Relaxed structures: amorphous SiO2/HfO2 with an oxide layer of 75% Rb and 25% La

Each slab has the added oxide between SiO2 below and HfO2 above. Learned potentials melted, quenched and relaxed it. DFT then relaxed only its middle, for up to 12 steps.

A slab (Hf24La2O102Rb6Si24), relaxed in r2SCAN:
158
Lattice="10.5 0 0 0 10.5 0 0 0 30" pbc="T T F"
O 0.493 5.216 5.373
O 2.573 7.153 5.561
O 10.473 7.84 5.816
O 10.097 2.412 5.977
Si 1.056 6.641 5.999
O 5.292 7.533 6.081
O 3.752 9.564 6.113
O 7.954 8.522 6.226
Si 0.107 3.94 6.365
O 7.368 5.939 6.441
Si 3.743 7.962 6.413
O 5.491 1.182 6.58
Si 6.806 7.455 6.697
O 10.063 10.273 6.703
Si 9.496 8.738 6.769
O 2.925 1.389 6.852
Si 4.159 0.345 7.005
O 8.011 1.134 7.113
Si 9.605 1.288 7.085
O 1.523 3.655 7.069
O 6.892 3.44 7.234
O 9.396 4.462 7.303
Si 6.64 1.864 7.511
Si 7.82 4.749 7.466
O 1.114 6.364 7.591
Si 2.595 2.684 7.743
O 3.295 7.754 7.978
O 3.906 3.559 8.062
O 6.683 7.696 8.308
O 9.544 8.254 8.33
O 5.128 5.672 8.53
O 4.412 10.347 8.542
O 10.08 1.79 8.579
Si 2.109 6.927 8.723
O 7.615 5.301 8.985
O 6.284 1.548 9.076
O 2.072 2.208 9.179
Si 4.027 4.717 9.183
Si 6.416 6.373 9.193
O 2.723 5.627 9.502
O 0.718 10.229 9.522
Si 0.744 1.353 9.628
Si 10.435 8.781 9.649
Si 5.29 0.416 9.781
O 1.213 7.75 9.788
O 5.901 9.633 10.512
O 4.6 4.045 10.552
O 4.371 1.353 10.725
O 6.229 6.884 10.683
O 9.475 8.834 10.926
O 0.448 1.897 11.107
Rb 8.386 3.611 11.197
Si 4.284 2.749 11.528
Si 5.857 8.304 11.533
O 2.771 3.045 11.977
Si 1.208 2.735 12.33
O 4.532 8.054 12.317
O 7.428 1.216 12.354
O 7.221 8.487 12.411
Si 8.837 8.544 12.441
Rb 2.92 5.979 12.471
O 0.407 4.071 12.623
O 5.393 2.758 12.734
O 9.523 7.24 13.007
O 4.764 0.28 13.338
Si 5.965 1.249 13.267
O 9.111 9.891 13.372
O 1.312 1.635 13.522
Rb 2.291 9.475 13.588
Si 8.327 0.771 13.681
O 9.383 1.786 14.358
La 10.269 5.613 14.479
O 6.96 0.95 14.625
Si 0.463 1.806 14.915
O 1.729 6.653 14.933
O 0.685 3.312 15.448
Rb 5.264 9.035 15.424
O 0.791 0.655 15.95
O 8.145 6.109 16.135
O 10.088 7.969 16.184
Rb 5.175 4.852 16.79
O 0.078 5.433 16.848
Hf 1.43 7.307 16.789
Si 8.668 7.527 16.775
O 7.602 8.731 16.895
O 2.451 9.033 16.871
Rb 8.372 1.1 17.223
O 2.519 2.204 17.392
Hf 1.376 3.826 17.357
O 2.531 5.607 17.603
Hf 1.965 0.299 17.731
Hf 8.812 4.934 17.884
O 7.348 3.67 17.952
O 10.072 3.316 18.197
O 8.714 7.057 18.42
O 0.284 0.166 18.707
O 5.958 6.946 18.742
O 6.101 10.246 18.677
O 0.718 7.267 18.841
Hf 7.066 8.537 18.899
O 5.069 3.518 19.147
O 3.324 0.445 19.423
O 1.618 3.915 19.42
Hf 2.17 6.014 19.611
O 3.359 7.597 19.701
Hf 6.827 3.481 19.948
O 8.712 4.806 19.92
O 8.627 9.047 20.134
O 8.747 1.962 20.237
Hf 10.248 3.472 20.318
Hf 9.938 7.381 20.35
Hf 5.012 10.489 20.278
Hf 9.911 0.225 20.456
La 3.44 2.889 20.466
Hf 4.945 6.74 20.47
O 3.574 5.242 20.759
O 5.884 8.681 20.841
O 5.884 1.726 20.882
O 0.565 5.556 20.923
O 0.796 1.77 20.962
O 6.263 5.175 20.969
O 0.546 8.872 20.98
O 4.732 0.035 22.574
O 9.982 0.032 22.57
O 4.732 3.539 22.576
O 9.984 3.534 22.566
O 4.731 7.035 22.577
O 9.981 7.033 22.567
O 2.012 0.032 22.774
O 7.262 0.031 22.76
O 2.013 3.53 22.77
O 7.262 3.532 22.762
O 2.012 7.033 22.772
O 7.259 7.029 22.768
Hf 0.899 1.781 23.055
Hf 6.147 1.781 23.052
Hf 0.9 5.282 23.052
Hf 6.145 5.279 23.059
Hf 0.898 8.781 23.055
Hf 6.147 8.782 23.054
Hf 3.486 0.032 24.162
Hf 8.733 0.029 24.152
Hf 3.484 3.531 24.163
Hf 8.735 3.529 24.151
Hf 3.484 7.032 24.164
Hf 8.736 7.028 24.153
O 4.782 1.785 24.528
O 10.03 1.784 24.526
O 4.782 5.282 24.538
O 10.031 5.279 24.523
O 4.784 8.784 24.532
O 10.031 8.778 24.526
O 2.339 1.782 24.587
O 7.589 1.779 24.575
O 2.339 5.282 24.583
O 7.59 5.277 24.581
O 2.34 8.782 24.587
O 7.59 8.783 24.576

A slab (Hf24La2O102Rb6Si24), relaxed in r2SCAN:
158
Lattice="10.5 0 0 0 10.5 0 0 0 29" pbc="T T F"
O 1.396 0.926 5.018
O 4.021 1.155 5.059
O 2.792 8.955 5.064
O 6.609 2.054 5.213
O 0.823 3.657 5.323
Si 2.76 0.124 5.478
O 9.337 1.757 5.465
O 4.261 6.503 5.515
O 4.731 3.863 5.588
Si 0.438 2.083 5.708
Si 5.057 2.26 5.746
O 1.676 6.366 5.912
Si 2.963 7.455 5.895
O 9.622 5.495 6.124
Si 7.914 2.068 6.218
Si 0.707 5.04 6.261
Si 5.08 5.308 6.313
O 6.716 5.609 6.325
O 8.079 3.522 6.922
Si 8.201 5.135 6.894
O 2.84 0.066 7.097
O 0.707 1.94 7.29
O 7.493 1.018 7.409
O 5.08 1.998 7.359
O 3.342 8.028 7.372
O 5.368 9.921 7.672
O 1.086 4.467 7.774
O 4.499 5.243 7.842
Si 3.788 9.513 7.865
Si 6.01 0.874 8.088
O 8.447 5.785 8.351
Si 0.792 3.009 8.493
O 9.869 2.89 9.27
Si 4.671 5.528 9.429
O 0.897 8.702 9.496
O 3.641 9.541 9.459
O 1.935 2.638 9.575
O 6.073 1.135 9.674
Si 7.649 6.252 9.693
O 6.253 5.463 9.763
O 3.986 6.953 9.809
O 7.258 7.851 9.818
O 9.688 0.22 9.994
Rb 1.091 6.166 10.147
Si 9.612 1.765 10.433
O 3.955 4.436 10.357
Si 3.865 8.384 10.548
Si 10.479 9.362 10.544
O 8.597 5.878 10.977
Si 6.801 1.183 11.121
O 8.167 2.069 11.078
Si 1.895 2.187 11.149
Si 6.819 8.609 11.212
O 9.47 8.27 11.273
O 2.669 0.806 11.435
O 5.236 8.63 11.359
O 0.292 2.097 11.524
O 7.275 10.148 11.461
O 2.79 8.611 11.72
Si 3.537 4.546 11.964
O 0.59 9.913 11.999
O 2.492 3.284 12.142
Si 8.863 7.038 12.134
O 5.883 1.811 12.268
O 2.827 5.877 12.333
Si 2.168 10.003 12.287
O 7.355 7.691 12.462
O 4.875 4.235 12.848
Si 5.702 2.966 13.47
O 9.523 6.574 13.477
Rb 9.902 3.756 13.635
O 2.494 10.087 13.846
Rb 9.231 9.609 13.919
O 7.078 3.469 14.086
Rb 3.347 7.346 14.345
O 4.771 2.224 14.595
Rb 6.998 6.099 14.818
O 9.768 1.156 15.442
La 3.536 0.643 15.537
Rb 7.17 1.313 15.734
O 1.343 5.698 15.973
O 5.262 9.657 16.293
O 1.681 1.843 16.471
O 9.06 8.213 16.637
Si 0.112 1.493 16.696
Hf 0.349 7.228 16.657
O 1.893 8.5 16.707
La 1.975 4.029 17.439
O 10.138 2.927 17.458
O 10.46 0.388 17.985
O 4.11 2.635 17.979
O 10.316 5.655 18.12
O 3.567 0.073 18.213
O 7.292 0.06 18.202
O 7.178 2.777 18.243
O 3.926 5.262 18.16
O 7.217 5.259 18.212
Hf 5.441 9.468 18.171
Hf 8.777 9.092 18.436
Hf 5.476 3.936 18.635
Hf 8.848 3.996 18.555
O 6.869 8.058 18.611
O 0.247 8.259 18.553
Hf 2.205 9.072 18.617
O 4.046 8.057 18.778
O 1.839 2.44 19.544
Hf 3.663 1.493 19.664
Hf 0.215 1.319 19.819
Hf 7.215 1.336 19.773
Hf 3.539 6.356 19.791
Hf 7.288 6.516 19.791
O 9.048 2.53 19.941
Hf 0.201 6.653 19.863
O 8.902 7.709 20.001
O 5.45 0.062 20.119
O 1.987 7.671 20.086
O 5.42 2.643 20.16
O 1.864 5.21 20.174
O 5.454 5.448 20.234
O 1.833 10.445 20.216
O 8.932 10.464 20.223
O 8.913 5.187 20.259
O 0.165 1.128 21.9
O 3.674 1.128 21.902
O 7.164 1.128 21.903
O 0.169 6.379 21.899
O 3.672 6.377 21.901
O 7.167 6.378 21.901
O 0.169 3.848 22.089
O 3.671 3.847 22.091
O 7.173 3.848 22.093
O 0.165 9.099 22.103
O 3.668 9.098 22.1
O 7.163 9.097 22.102
Hf 1.92 4.962 22.378
Hf 5.421 4.965 22.378
Hf 8.92 4.962 22.379
Hf 1.916 10.21 22.384
Hf 5.416 10.215 22.389
Hf 8.913 10.211 22.386
Hf 0.167 2.375 23.483
Hf 3.669 2.376 23.485
Hf 7.169 2.377 23.486
Hf 0.165 7.622 23.489
Hf 3.667 7.623 23.489
Hf 7.163 7.622 23.49
O 1.917 1.076 23.856
O 5.417 1.08 23.865
O 8.914 1.077 23.859
O 1.918 3.518 23.902
O 5.419 3.522 23.904
O 8.921 3.52 23.908
O 1.916 6.323 23.855
O 5.418 6.325 23.86
O 8.917 6.325 23.858
O 1.916 8.765 23.912
O 5.414 8.769 23.918
O 8.913 8.766 23.913

A slab (Hf24La2O102Rb6Si24), relaxed in r2SCAN:
158
Lattice="10.5 0 0 0 10.5 0 0 0 29" pbc="T T F"
O 1.267 0.123 5.032
O 0.49 7.967 5.137
O 6.557 0.323 5.226
O 2.345 2.781 5.204
O 3.813 0.568 5.344
O 9.202 10.196 5.273
O 9.549 5.747 5.525
O 5.148 8.707 5.633
Si 0.176 9.542 5.604
Si 2.338 1.19 5.662
O 1.743 5.409 5.689
O 7.135 4.186 5.85
O 4.388 4.452 5.917
Si 0.481 6.482 5.922
O 7.004 6.656 5.946
Si 5.132 10.328 5.889
Si 2.765 4.144 6.059
Si 8.097 5.47 6.226
Si 7.849 10.387 6.157
Si 6.256 7.944 6.564
Si 5.749 4.013 6.74
O 7.51 8.94 6.828
O 1.971 1.234 7.245
O 0.181 9.492 7.218
O 5.652 2.505 7.294
O 7.8 0.941 7.419
O 5.297 0.058 7.515
O 0.517 6.892 7.496
O 2.685 3.723 7.629
O 8.501 5.274 7.801
O 5.387 7.601 7.895
Si 6.307 1.23 8.066
O 5.978 4.854 8.131
Si 0.326 8.301 8.287
Si 2.272 2.344 8.375
Si 5.877 6.314 8.87
O 0.871 2.597 9.137
O 9.513 7.747 9.124
O 7.092 2.314 9.216
Si 8.815 5.963 9.288
O 1.37 9.04 9.306
O 3.415 1.874 9.383
O 7.299 6.782 9.514
O 5.686 0.438 9.711
O 10.383 5.565 9.895
Rb 8.472 10.102 9.896
O 4.821 6.266 10.127
O 8.19 4.635 10.244
Si 4.272 0.874 10.306
Si 7.821 3.086 10.383
Si 0.304 2.299 10.611
O 9.205 2.187 10.693
O 2.474 5.296 10.651
Si 1.649 9.829 10.684
O 3.264 10.121 10.759
O 0.895 0.782 10.971
Si 0.898 5.161 11.059
Si 3.933 5.552 11.289
Rb 5.767 8.579 11.432
O 0.747 3.57 11.548
O 4.538 1.625 11.708
O 6.936 2.917 11.764
O 4.641 4.221 11.83
O 1.108 8.854 11.833
Si 5.417 2.869 12.317
O 0.732 6.148 12.349
O 3.867 6.58 12.57
Si 0.681 7.696 12.925
O 9.82 7.932 13.662
Rb 3.026 0.648 13.809
O 5.378 2.588 13.872
Si 3.566 7.447 13.937
O 1.98 7.841 13.953
O 4.615 8.654 14.018
Rb 7.838 5.811 14.489
O 3.659 6.649 15.369
Rb 0.571 5.407 15.676
Rb 9.865 9.645 15.695
O 5.633 4.915 15.789
La 5.993 2.586 16.065
La 5.798 9.103 16.179
O 4.053 0.443 16.325
Si 4.247 5.44 16.304
O 3.116 4.275 16.442
O 7.245 0.446 16.462
O 8.165 3.638 16.487
O 7.792 7.806 16.49
O 4.312 6.086 17.85
Hf 3.184 0.478 18.044
O 4.226 2.352 18.125
O 9.467 5.786 18.05
O 4.215 9.017 18.09
O 1.703 2.164 18.221
O 1.708 9.21 18.212
O 1.742 5.783 18.315
Hf 7.855 0.513 18.372
O 6.789 2.363 18.374
Hf 2.844 3.87 18.442
Hf 8.21 4.014 18.375
O 6.951 5.704 18.373
Hf 8.114 7.423 18.4
O 6.764 9.184 18.407
O 9.343 9.613 18.518
O 9.316 1.888 18.642
Hf 2.899 7.503 18.649
Hf 0.206 5.763 19.711
O 4.282 0.466 19.782
Hf 0.361 2.321 19.789
Hf 5.435 2.325 19.823
O 4.284 4.14 19.847
Hf 5.564 5.754 19.806
Hf 0.339 9.175 19.752
O 9.652 4.043 19.894
O 9.62 7.488 19.897
Hf 5.416 9.197 19.851
O 4.265 7.427 20.094
O 6.82 0.518 20.241
O 1.624 3.962 20.198
O 1.609 7.528 20.249
O 1.185 0.483 20.283
O 6.784 4.007 20.299
O 6.816 7.483 20.254
O 0.378 2.249 21.923
O 5.624 2.254 21.928
O 5.622 5.748 21.913
O 0.369 5.753 21.927
O 0.371 9.243 21.929
O 5.624 9.244 21.922
O 2.902 2.247 22.122
O 8.151 2.251 22.116
O 2.896 5.748 22.115
O 8.149 5.751 22.126
O 2.899 9.246 22.116
O 8.15 9.252 22.129
Hf 1.787 0.497 22.408
Hf 7.038 0.501 22.412
Hf 1.786 3.998 22.406
Hf 7.035 4.001 22.407
Hf 1.781 7.498 22.41
Hf 7.037 7.5 22.407
Hf 4.37 2.248 23.511
Hf 9.621 2.25 23.505
Hf 4.372 5.747 23.498
Hf 9.62 5.75 23.514
Hf 4.37 9.245 23.504
Hf 9.622 9.249 23.516
O 0.415 0.5 23.878
O 3.224 0.496 23.935
O 5.663 0.497 23.879
O 8.475 0.506 23.94
O 0.415 4.001 23.878
O 3.224 3.999 23.932
O 5.664 4.005 23.879
O 8.473 3.998 23.936
O 0.414 7.5 23.888
O 3.223 7.498 23.931
O 5.663 7.494 23.875
O 8.472 7.501 23.941

A slab (Hf24La2O102Rb6Si24), relaxed in r2SCAN:
158
Lattice="10.5 0 0 0 10.5 0 0 0 30" pbc="T T F"
O 7.506 3.908 5.365
O 10.264 2.8 5.643
O 5.923 6.235 5.555
Si 6.281 4.722 6.127
Si 8.931 3.667 6.152
O 4.933 3.802 6.199
O 3.517 6.931 6.184
O 5.306 8.948 6.197
O 1.143 0.468 6.273
O 2.437 2.69 6.279
Si 5.055 7.336 6.421
O 4.754 1.205 6.491
O 9.44 5.187 6.461
Si 0.943 2.064 6.558
O 1.452 8.335 6.679
Si 3.985 2.627 6.828
O 1.377 5.684 7.004
Si 2.263 7.018 7.187
Si 4.836 10.209 7.155
Si 1.723 9.815 7.258
O 8.547 2.899 7.534
O 6.855 5.044 7.616
O 3.308 9.922 7.583
Si 10.419 5.594 7.683
O 5.298 7.05 8.008
O 0.447 2.175 8.128
O 3.798 2.827 8.432
O 10.167 6.987 8.459
O 5.816 10.239 8.461
Si 6.586 6.3 8.6
Si 9.658 3 8.713
O 7.691 7.498 8.665
O 1.031 9.946 8.68
O 2.628 7.058 8.768
O 10.247 4.505 8.865
Si 9.033 7.437 9.631
O 6.149 5.589 9.921
O 8.942 2.31 9.96
Si 3.924 2.539 10.012
Si 3.194 7.746 10.131
O 4.162 9.008 10.067
Si 5.394 10.149 10.055
O 9.75 8.773 10.239
Si 0.729 9.475 10.203
O 4.737 1.192 10.338
O 2.425 2.309 10.532
O 1.79 8.336 10.805
O 4.485 3.846 10.866
O 8.593 6.491 10.935
O 3.846 6.487 11.018
Si 5.065 5.365 11.065
O 0.857 0.273 11.202
O 6.427 9.869 11.169
Si 9.136 2.717 11.504
Si 1.416 1.756 11.633
O 0.25 2.905 11.628
O 8.284 4.046 11.762
Si 7.811 5.576 12.174
O 6.12 5.526 12.298
Rb 0.856 5.642 12.267
O 8.721 1.532 12.496
Rb 5.97 1.376 12.884
O 2.096 1.76 13.109
O 8.318 5.863 13.631
Si 9.225 1.37 14.068
O 10.42 2.553 14.298
Rb 1.963 9.444 14.253
O 9.794 10.444 14.427
Si 1.553 2.345 14.614
O 2.2 3.849 14.855
O 0.297 5.688 14.887
O 8.076 1.944 15.021
Rb 9.067 7.899 15.307
La 8.934 4.234 15.6
O 1.732 1.235 15.704
Si 1.418 5.021 15.81
O 2.43 6.242 16.278
Rb 5.932 0.976 16.566
Rb 5.41 6.134 16.55
O 0.993 8.623 16.813
La 10.009 0.393 16.92
O 0.654 4.152 16.944
O 7.411 4.083 17.064
Si 2.271 7.676 17.137
O 3.727 8.393 17.093
O 8.034 9.61 17.168
O 9.655 2.193 18.488
O 2.057 7.318 18.718
O 6.018 7.695 18.784
O 2.495 2.298 18.884
O 5.777 2.413 18.862
O 9.446 7.631 18.891
O 5.837 10.201 18.904
O 2.506 4.783 18.953
O 9.375 4.763 19.017
O 5.754 4.932 19.009
Hf 0.702 3.594 19.077
Hf 7.51 3.745 19.063
Hf 4.278 8.906 19.12
Hf 7.715 8.92 19.051
O 2.391 9.932 19.056
O 9.647 10.132 19.071
Hf 4.117 3.527 19.435
Hf 0.648 8.749 19.428
Hf 5.939 1.021 20.446
O 7.736 2.186 20.434
Hf 9.365 6.232 20.433
Hf 5.938 6.35 20.443
O 4.085 7.389 20.447
Hf 2.419 0.945 20.45
Hf 9.454 1.09 20.452
Hf 2.385 6.135 20.459
O 0.659 2.165 20.611
O 7.675 7.41 20.65
O 4.163 2.128 20.845
O 0.697 4.829 20.824
O 0.671 7.358 20.83
O 7.662 10.164 20.805
O 7.586 4.902 20.852
O 4.209 10.117 20.878
O 4.109 4.881 20.968
O 0.703 10.128 20.98
O 2.412 0.776 22.58
O 5.912 0.78 22.58
O 9.413 0.775 22.581
O 2.41 6.024 22.564
O 5.908 6.028 22.563
O 9.414 6.024 22.567
O 2.412 3.494 22.765
O 5.913 3.499 22.767
O 9.415 3.494 22.763
O 2.411 8.749 22.771
O 9.411 8.749 22.771
O 5.913 8.753 22.775
Hf 0.664 4.611 23.046
Hf 4.162 4.61 23.045
Hf 7.665 4.611 23.044
Hf 0.662 9.863 23.063
Hf 4.162 9.863 23.062
Hf 7.663 9.864 23.064
Hf 2.412 2.026 24.162
Hf 5.913 2.029 24.162
Hf 9.414 2.029 24.162
Hf 2.411 7.27 24.153
Hf 5.911 7.271 24.153
Hf 9.411 7.272 24.154
O 0.665 0.729 24.539
O 4.163 0.729 24.538
O 7.663 0.731 24.539
O 0.665 5.975 24.523
O 4.16 5.974 24.521
O 7.66 5.976 24.517
O 0.662 3.173 24.581
O 4.161 3.172 24.578
O 7.665 3.174 24.577
O 0.66 8.416 24.584
O 4.16 8.415 24.582
O 7.662 8.417 24.586

A slab (Hf24La2O102Rb6Si24), relaxed in r2SCAN:
158
Lattice="10.5 0 0 0 10.5 0 0 0 29" pbc="T T F"
O 0.204 5.249 5.005
O 2.096 7.242 5.139
O 9.776 2.42 5.26
O 7.37 8.236 5.344
O 7.091 1.838 5.406
O 10 7.893 5.361
O 4.869 7.239 5.475
O 8.949 10.359 5.47
Si 0.604 6.722 5.626
Si 10.411 3.842 5.842
Si 8.625 1.405 5.892
Si 8.78 8.806 5.942
O 4.255 3.054 6.011
Si 3.409 7.758 5.984
O 3.461 9.398 6.008
Si 6.324 7.329 6.196
Si 5.748 2.313 6.293
O 1.421 3.504 6.425
O 7.015 5.874 6.386
O 5.224 0.851 6.815
O 9.135 4.276 6.755
Si 2.862 2.906 6.932
Si 3.783 0.12 7.039
O 2.651 1.291 7.002
O 6.499 3.457 7.165
Si 7.624 4.631 7.209
O 0.657 6.54 7.243
O 8.755 1.414 7.535
O 3.221 7.095 7.462
O 8.639 8.682 7.591
O 6.136 8.044 7.66
Si 1.826 6.92 8.285
O 3.176 3.6 8.39
O 3.758 9.966 8.5
Si 7.291 8.768 8.55
O 7.843 4.937 8.773
O 7.026 10.352 8.798
Si 8.139 1.024 9
O 1.555 8.376 8.968
O 2.012 5.821 9.435
O 7.394 2.404 9.489
Si 2.701 9.414 9.642
Si 2.83 4.444 9.743
Si 8.21 3.772 9.83
O 9.806 3.424 9.856
O 7.52 7.913 9.891
O 1.835 0.199 10.177
O 9.044 0.596 10.253
Rb 4.984 1.552 10.462
O 1.81 3.605 10.64
O 4.186 4.711 10.587
O 3.316 8.643 10.871
Si 0.318 3.27 11.133
O 7.817 4.273 11.295
O 9.048 6.643 11.451
Si 7.982 8.122 11.475
O 7.169 9.719 11.577
O 0.408 1.797 11.739
Si 8.596 0.019 11.784
Si 1.571 0.643 11.751
La 1.125 7.761 11.8
O 9.396 9.012 11.763
Si 8.851 5.206 12.149
O 2.904 1.446 12.2
O 10.288 4.396 12.223
Si 4.215 4.947 12.245
O 2.9 5.785 12.642
O 1.295 9.91 12.717
O 5.561 5.654 12.79
O 4.295 3.448 12.877
O 7.171 7.616 12.853
O 8.712 0.855 13.093
Rb 4.849 9.523 13.177
Si 3.189 2.376 13.539
O 8.136 5.291 13.591
Si 6.786 6.253 13.681
O 0.641 6.966 13.735
O 1.972 3.35 14.026
Hf 1.65 5.398 14.382
O 3.817 1.443 14.635
Rb 9.353 8.843 14.826
O 6.513 6.425 15.23
Rb 9.742 2.574 15.294
Rb 4.753 3.816 15.709
O 2.883 6.026 15.772
O 0.475 5.155 15.956
Rb 2.346 10.02 16.066
Hf 1.739 5.699 17.407
La 7.281 6.027 17.463
O 8.562 8.146 17.737
O 8.441 3.913 17.836
O 8.382 0.809 17.95
O 5.949 8.062 17.926
O 0.536 1.143 17.993
O 3.227 1.145 18.024
O 3.104 4.195 17.997
O 0.925 7.592 17.997
O 5.902 0.793 18.137
O 5.854 4.08 18.061
O 0.631 4.245 18.346
Hf 7.23 9.662 18.424
Hf 7.147 2.469 18.515
Hf 1.907 2.545 18.605
O 3.359 6.591 19.052
Hf 4.401 0.798 19.531
Hf 9.825 0.802 19.51
Hf 4.514 4.259 19.538
O 8.664 6.034 19.489
Hf 9.605 7.785 19.46
O 3.472 9.298 19.523
Hf 9.605 4.211 19.567
Hf 4.957 7.787 19.586
Hf 1.981 7.96 19.664
O 8.537 2.465 19.948
O 8.596 9.545 19.874
O 3.314 2.601 20.062
O 5.797 2.56 20.079
O 5.743 5.98 20.066
O 0.618 9.441 20.059
O 5.946 9.576 20.09
O 0.543 2.487 20.162
O 0.701 6.362 20.17
O 4.606 0.816 21.749
O 9.857 0.817 21.747
O 9.857 4.315 21.745
O 4.606 7.815 21.746
O 9.855 7.821 21.747
O 4.606 4.316 21.75
O 1.885 0.82 21.942
O 7.135 0.813 21.947
O 1.885 4.319 21.944
O 7.133 4.312 21.944
O 1.884 7.821 21.939
O 7.134 7.817 21.945
Hf 0.77 2.569 22.23
Hf 6.019 2.563 22.233
Hf 0.77 6.07 22.227
Hf 6.02 6.064 22.232
Hf 0.767 9.57 22.228
Hf 6.019 9.565 22.233
Hf 3.354 0.817 23.333
Hf 8.607 0.815 23.335
Hf 3.356 4.318 23.335
Hf 8.607 4.314 23.331
Hf 3.354 7.819 23.33
Hf 8.606 7.818 23.333
O 4.651 2.565 23.707
O 9.902 2.569 23.703
O 4.652 6.069 23.706
O 9.903 6.07 23.7
O 4.645 9.565 23.701
O 9.898 9.57 23.703
O 2.209 2.57 23.759
O 7.46 2.566 23.761
O 2.21 6.07 23.754
O 7.462 6.064 23.756
O 2.203 9.569 23.758
O 7.455 9.566 23.766

A slab (Hf24La2O102Rb6Si24), relaxed in r2SCAN:
158
Lattice="10.5 0 0 0 10.5 0 0 0 29" pbc="T T F"
O 7.592 0.254 5.085
O 5.003 0.852 5.075
O 8.409 8.034 5.09
O 10.147 10.115 5.311
O 2.281 0.068 5.361
O 4.732 4.597 5.525
O 7.334 5.437 5.462
O 6.743 2.852 5.63
Si 8.635 9.6 5.612
Si 6.46 1.243 5.745
O 3.147 2.494 5.828
O 2.041 4.934 5.798
Si 3.574 0.929 5.873
O 9.927 5.965 5.895
Si 8.407 6.592 5.92
Si 6.264 4.363 6.08
Si 3.355 4.049 6.213
Si 0.918 10.482 6.259
Si 0.693 5.272 6.666
O 0.814 1.424 6.982
O 8.428 9.501 7.221
O 3.861 0.274 7.349
O 6.341 0.931 7.337
O 0.218 3.897 7.331
O 7.872 6.981 7.412
O 5.873 8.886 7.528
O 0.94 9.397 7.463
O 6.105 4.55 7.712
O 3.555 4.084 7.839
O 1.153 6.205 7.894
Si 7.405 8.448 7.917
Si 5.293 10.36 7.99
Si 0.314 2.493 8.072
O 9.287 2.164 8.465
Si 4.897 4.13 8.752
Si 0.6 9.413 9.055
O 5.338 2.735 9.434
Si 1.065 6.599 9.418
O 1.186 2.438 9.478
O 0.18 7.941 9.548
O 7.52 8.38 9.522
O 9.824 10.322 9.484
O 5.189 10.394 9.575
Si 9.068 1.225 9.756
O 2.591 6.912 9.81
O 1.927 9.864 9.873
O 7.5 1.25 10.007
O 4.516 5.086 10.026
O 0.352 5.443 10.269
O 5.095 7.553 10.267
Si 6.472 2.399 10.556
Si 3.923 6.494 10.599
Si 6.61 7.85 10.755
O 7.177 3.775 10.979
O 9.766 1.808 11.109
Si 0.839 2.229 11.086
Si 5.343 10.415 11.177
O 7.253 6.554 11.452
Si 2.301 10.021 11.45
O 5.708 1.439 11.661
O 6.408 9.247 11.652
O 1.688 1.021 11.793
Si 0.195 5.058 11.84
O 3.882 10.081 11.772
O 0.989 3.602 11.945
Si 7.494 4.994 12.111
O 9.151 4.944 12.243
O 3.488 6.59 12.165
O 1.768 8.709 12.254
O 0.943 6.193 12.72
Si 2.181 7.253 13.003
Rb 9.452 9.579 12.998
O 6.634 4.744 13.372
Rb 4.194 2.926 13.584
Rb 5.102 8.584 14.129
O 2.527 7.402 14.524
O 8.281 0.284 15.018
O 5.084 0.727 15.101
O 0.524 9.252 15.252
O 2.163 1.611 15.536
Rb 8.639 7.746 15.966
O 6.006 7.251 16.065
Hf 6.843 0.829 16.23
Rb 6.73 4.596 16.18
La 10.334 0.708 16.331
Rb 1.703 4.392 16.265
Hf 3.678 0.996 16.546
Hf 1.752 8.209 16.453
O 0.526 6.871 17.091
O 8.246 1.969 17.19
O 5.333 2.152 17.158
O 3.74 9.544 17.284
O 3.179 6.992 17.411
O 6.473 9.807 17.376
Hf 5.189 7.878 17.617
O 8.857 5.719 17.844
O 1.332 9.79 17.761
O 9.139 9.613 17.951
O 3.053 2.186 18.193
O 0.104 2.341 18.365
O 5.133 5.918 18.389
Hf 10.432 6.103 18.91
O 6.829 3.556 19.047
O 1.6 4.81 19.017
Hf 5.177 2.398 19.164
Hf 8.56 2.457 19.159
O 6.595 8.052 19.151
Hf 7.536 9.773 19.217
Hf 3.319 6.001 19.254
O 6.811 1.106 19.434
La 7.198 5.805 19.433
Hf 0.068 9.456 19.368
Hf 2.96 9.582 19.371
Hf 1.662 2.503 19.52
O 1.471 7.923 19.497
O 1.482 0.479 19.938
O 4.256 0.591 19.881
O 4.128 4.088 19.915
O 9.44 4.26 19.93
O 9.427 7.712 19.89
O 4.049 7.879 19.863
O 9.275 0.572 19.96
O 2.842 2.461 21.522
O 8.091 2.464 21.533
O 2.839 5.965 21.526
O 8.087 5.966 21.539
O 2.838 9.456 21.522
O 8.085 9.459 21.535
O 0.118 2.462 21.727
O 5.371 2.46 21.723
O 0.116 5.961 21.727
O 5.369 5.96 21.72
O 0.114 9.457 21.731
O 5.367 9.457 21.728
Hf 4.257 0.708 22.005
Hf 9.506 0.709 22.017
Hf 4.255 4.209 22.005
Hf 9.503 4.21 22.02
Hf 4.252 7.708 22.008
Hf 9.499 7.71 22.021
Hf 1.596 2.458 23.11
Hf 6.84 2.458 23.117
Hf 1.59 5.958 23.113
Hf 6.835 5.959 23.12
Hf 1.594 9.456 23.112
Hf 6.839 9.457 23.12
O 0.449 0.71 23.54
O 2.889 0.706 23.476
O 5.693 0.71 23.539
O 8.136 0.711 23.488
O 0.448 4.212 23.541
O 2.889 4.205 23.479
O 5.692 4.212 23.537
O 8.135 4.206 23.494
O 0.446 7.706 23.544
O 2.889 7.711 23.486
O 5.692 7.706 23.539
O 8.135 7.713 23.5
